Relaxed structures: F-43m YNiSb(110) on R3c ZnSnO3(11-20)

3 cells of YNiSb(110) on 2 of ZnSnO3(11-20), with [1-12] along [2-201]; the film is strained by +4.5% and −3.6% in the plane and −0.4% along its normal. The learned potential PET-MAD placed the film on the substrate, for up to three pairs of terminations. DFT then relaxed up to 6 Å on each side of the interface, with the rest of the substrate held and the rest of the film rigid, and the same atoms of each slab alone.

The interface (30 Ni, 84 O, 30 Sb, 28 Sn, 30 Y and 28 Zn atoms), relaxed in r2SCAN+rVV10:
230
Lattice="0.5841 7.6424 0 -11.1355 0 0 0 0 53.76" pbc="T T F"
O -6.794 4.895 7.096
O -1.227 4.895 7.096
O -10.466 2.051 7.404
O -4.899 2.051 7.404
O -8.507 7.431 7.471
O -2.939 7.431 7.471
Zn -5.72 3.661 7.975
Zn -0.152 3.661 7.975
Zn -11.042 0.101 8.107
Zn -5.474 0.101 8.107
Sn -8.217 5.562 8.221
Sn -2.65 5.562 8.221
Sn -8.729 1.664 8.297
Sn -3.161 1.664 8.297
O -8.561 3.578 8.921
O -2.993 3.578 8.921
O -10.167 5.89 8.904
O -4.599 5.89 8.904
O -6.961 0.985 9.093
O -1.393 0.985 9.093
O -9.741 0.929 9.909
O -4.174 0.929 9.909
O -5.868 3.554 10.024
O -0.301 3.554 10.024
O -7.373 5.887 10.031
O -1.806 5.887 10.031
Sn -5.466 5.471 10.741
Sn 0.102 5.471 10.741
Sn -5.811 1.674 10.808
Sn -0.243 1.674 10.808
Zn -8.025 3.845 10.816
Zn -2.457 3.845 10.816
Zn -7.724 7.621 10.867
Zn -2.156 7.621 10.867
O -5.603 7.376 11.538
O -0.035 7.376 11.538
O -7.679 2.053 11.641
O -2.111 2.053 11.641
O -9.46 4.785 11.833
O -3.892 4.785 11.833
O -6.68 4.784 12.403
O -1.112 4.784 12.403
O -10.468 2.055 12.596
O -4.9 2.055 12.596
O -8.373 7.38 12.688
O -2.805 7.38 12.688
Zn -5.568 0 13.44
Zn -0.001 0 13.44
Sn -8.585 1.663 13.44
Sn -3.017 1.663 13.44
Zn -5.276 3.821 13.44
Zn 0.291 3.821 13.44
Sn -8.293 5.484 13.44
Sn -2.725 5.484 13.44
O -8.665 3.559 14.193
O -3.097 3.559 14.193
O -10.176 5.876 14.285
O -4.608 5.876 14.285
O -6.972 0.963 14.477
O -1.404 0.963 14.477
O -9.756 0.963 15.037
O -4.188 0.963 15.037
O -7.392 5.876 15.23
O -1.824 5.876 15.23
O -5.881 3.559 15.322
O -0.313 3.559 15.322
Zn -8.352 0 16.074
Zn -2.784 0 16.074
Sn -5.801 1.663 16.074
Sn -0.233 1.663 16.074
Zn -8.06 3.821 16.074
Zn -2.492 3.821 16.074
Sn -5.509 5.484 16.074
Sn 0.059 5.484 16.074
O -5.589 7.38 16.827
O -0.021 7.38 16.827
O -7.684 2.055 16.919
O -2.116 2.055 16.919
O -9.464 4.784 17.111
O -3.896 4.784 17.111
O -6.68 4.784 17.671
O -1.112 4.784 17.671
O -10.468 2.055 17.864
O -4.9 2.055 17.864
O -8.373 7.38 17.956
O -2.805 7.38 17.956
Zn -5.568 0 18.708
Zn -0.001 0 18.708
Sn -8.585 1.663 18.708
Sn -3.017 1.663 18.708
Zn -5.276 3.821 18.708
Zn 0.291 3.821 18.708
Sn -8.293 5.484 18.708
Sn -2.725 5.484 18.708
O -8.665 3.559 19.461
O -3.097 3.559 19.461
O -10.176 5.876 19.552
O -4.608 5.876 19.552
O -1.435 0.946 19.731
O -6.978 0.953 19.726
O -9.791 0.952 20.286
O -4.207 0.961 20.308
O -7.44 5.855 20.496
O -1.824 5.859 20.492
O -0.299 3.548 20.566
O -5.83 3.551 20.586
Sn -5.839 1.653 21.334
Sn -0.317 1.651 21.285
Sn -5.523 5.507 21.287
Zn -7.821 7.635 21.344
Zn -2.5 3.832 21.376
Zn -8.104 3.904 21.381
Sn 0.08 5.44 21.371
Zn -2.272 7.579 21.353
O -0.038 7.347 22.044
O -7.747 2.088 22.111
O -5.693 7.377 22.051
O -2.207 2.053 22.282
O -3.895 4.808 22.392
O -9.493 4.73 22.683
O -6.688 4.804 22.825
O -1.131 4.742 22.883
O -10.585 2.032 23.057
O -5.139 1.937 23.241
O -8.313 7.338 23.225
O -3.016 7.38 23.16
Zn -5.172 3.925 23.674
Zn -10.949 0.116 23.785
Sn -8.556 1.84 23.941
Zn 0.002 3.653 23.997
Zn -5.295 7.54 23.977
Sn -3.095 1.496 24.069
Sn -8.133 5.493 24.148
Sn -2.814 5.551 24.123
O -4.824 5.842 24.782
O -1.406 0.535 24.885
O -7.651 3.53 24.9
O -3.808 3.229 24.982
O -6.992 0.843 25.32
O -9.771 6.476 25.262
Y -5.761 2.5 26.053
Y -0.607 6.091 26.104
Y -9.053 0.386 26.436
Sb 0.227 3.14 26.646
Ni -4.464 5.733 26.675
Ni -1.031 0.958 26.802
Ni -8.345 3.324 26.831
Sb -3.669 0.38 26.933
Sb -6.957 5.452 26.995
Ni -4.705 1.986 28.806
Sb -3.614 4.564 28.77
Ni -0.799 4.64 28.758
Sb -7.492 2.019 28.856
Y -1.924 2.13 28.915
Ni -7.987 7.054 28.909
Y -5.238 7.142 28.942
Sb 0.388 7.214 28.855
Y -9.231 4.582 28.958
Y -5.526 3.3 31.049
Y -1.63 5.855 31.021
Ni -1.063 0.733 31.084
Y -9.43 0.759 31.091
Sb -3.856 0.761 31.094
Ni -8.291 3.255 31.098
Sb 0.027 3.301 31.105
Sb -7.192 5.831 31.12
Ni -4.374 5.789 31.072
Sb -7.478 2.021 33.293
Ni -4.686 2.004 33.292
Y -1.919 2.033 33.294
Y -9.148 4.58 33.294
Sb -3.571 4.568 33.293
Ni -0.78 4.552 33.292
Ni -8.009 7.099 33.292
Y -5.242 7.128 33.294
Sb 0.335 7.115 33.293
Sb -3.863 0.747 35.516
Ni -1.072 0.731 35.515
Y -9.44 0.759 35.516
Ni -8.301 3.278 35.515
Y -5.534 3.307 35.516
Sb 0.043 3.294 35.516
Sb -7.186 5.842 35.516
Ni -4.394 5.825 35.515
Y -1.627 5.854 35.516
Sb -7.478 2.021 37.738
Ni -4.686 2.004 37.737
Y -1.919 2.033 37.738
Y -9.148 4.58 37.738
Sb -3.571 4.568 37.738
Ni -0.78 4.552 37.737
Ni -8.009 7.099 37.737
Y -5.242 7.128 37.738
Sb 0.335 7.115 37.738
Sb -3.863 0.747 39.96
Ni -1.072 0.731 39.959
Y -9.44 0.759 39.961
Ni -8.301 3.278 39.959
Y -5.534 3.307 39.961
Sb 0.043 3.294 39.96
Sb -7.186 5.842 39.96
Ni -4.394 5.825 39.959
Y -1.627 5.854 39.961
Sb -7.478 2.021 42.183
Ni -4.686 2.004 42.182
Y -1.919 2.033 42.183
Y -9.148 4.58 42.183
Sb -3.571 4.568 42.183
Ni -0.78 4.552 42.182
Ni -8.009 7.099 42.182
Y -5.242 7.128 42.183
Sb 0.335 7.115 42.183
Sb -3.86 0.746 44.417
Ni -1.083 0.748 44.395
Y -9.445 0.764 44.391
Ni -8.312 3.296 44.395
Y -5.539 3.312 44.391
Sb 0.047 3.294 44.417
Sb -7.182 5.841 44.417
Ni -4.406 5.843 44.395
Y -1.632 5.859 44.391
Ni -4.743 2.107 46.469
Ni -0.836 4.655 46.469
Ni -8.065 7.202 46.469
Y -1.896 2.007 46.606
Y -9.125 4.554 46.606
Y -5.218 7.102 46.606
Sb -7.452 1.986 46.681
Sb -3.546 4.534 46.681
Sb 0.361 7.081 46.681

The strained slab of F-43m YNiSb(110) alone (30 Ni, 30 Sb and 30 Y atoms), relaxed in r2SCAN+rVV10:
90
Lattice="0.5841 7.6424 0 -11.1355 0 0 0 0 33.6" pbc="T T F"
Sb -3.931 0.639 6.736
Sb -0.025 3.187 6.736
Sb -7.254 5.734 6.736
Y -9.505 0.65 6.862
Y -5.598 3.197 6.862
Y -1.692 5.745 6.862
Ni -1.177 0.687 6.99
Ni -8.406 3.235 6.99
Ni -4.5 5.782 6.99
Sb -7.538 1.903 9.013
Ni -4.787 1.942 9.041
Y -1.986 1.921 9.023
Y -9.214 4.468 9.023
Sb -3.632 4.451 9.013
Ni -0.88 4.489 9.041
Ni -8.109 7.037 9.041
Y -5.308 7.016 9.023
Sb 0.275 6.998 9.013
Sb -3.937 0.647 11.247
Ni -1.133 0.613 11.248
Y -9.513 0.659 11.245
Ni -8.362 3.16 11.248
Y -5.606 3.206 11.245
Sb -0.031 3.195 11.247
Sb -7.259 5.742 11.247
Ni -4.456 5.708 11.248
Y -1.7 5.754 11.245
Sb -7.544 1.91 13.456
Ni -4.753 1.893 13.454
Y -1.986 1.922 13.456
Ni -0.846 4.441 13.454
Y -9.214 4.469 13.456
Sb -3.637 4.457 13.456
Ni -8.075 6.988 13.454
Y -5.308 7.017 13.456
Sb 0.269 7.005 13.456
Y -9.506 0.648 15.678
Sb -3.93 0.636 15.678
Ni -1.138 0.62 15.677
Ni -8.367 3.167 15.677
Y -5.6 3.196 15.678
Sb -0.023 3.183 15.678
Sb -7.252 5.731 15.678
Ni -4.461 5.715 15.677
Y -1.693 5.743 15.678
Sb -7.544 1.91 17.9
Ni -4.753 1.893 17.899
Y -1.986 1.922 17.901
Ni -0.846 4.441 17.899
Y -9.214 4.469 17.901
Sb -3.637 4.457 17.9
Ni -8.075 6.988 17.899
Y -5.308 7.017 17.901
Sb 0.269 7.005 17.9
Y -9.506 0.648 20.123
Sb -3.93 0.636 20.123
Ni -1.138 0.62 20.122
Ni -8.367 3.167 20.122
Y -5.6 3.196 20.123
Sb -0.023 3.183 20.123
Sb -7.252 5.731 20.123
Ni -4.461 5.715 20.122
Y -1.693 5.743 20.123
Sb -7.544 1.91 22.345
Ni -4.753 1.893 22.344
Y -1.986 1.922 22.345
Ni -0.846 4.441 22.344
Y -9.214 4.469 22.345
Sb -3.637 4.457 22.345
Ni -8.075 6.988 22.344
Y -5.308 7.017 22.345
Sb 0.269 7.005 22.345
Sb -3.926 0.635 24.58
Ni -1.149 0.637 24.557
Y -9.511 0.653 24.553
Ni -8.378 3.185 24.557
Y -5.605 3.201 24.553
Sb -0.019 3.183 24.58
Sb -7.248 5.73 24.58
Ni -4.472 5.732 24.557
Y -1.698 5.748 24.553
Ni -4.809 1.996 26.632
Ni -0.902 4.544 26.632
Ni -8.131 7.091 26.632
Sb -7.518 1.875 26.843
Y -1.962 1.896 26.768
Y -9.191 4.444 26.768
Sb -3.612 4.423 26.843
Y -5.285 6.991 26.768
Sb 0.295 6.971 26.843
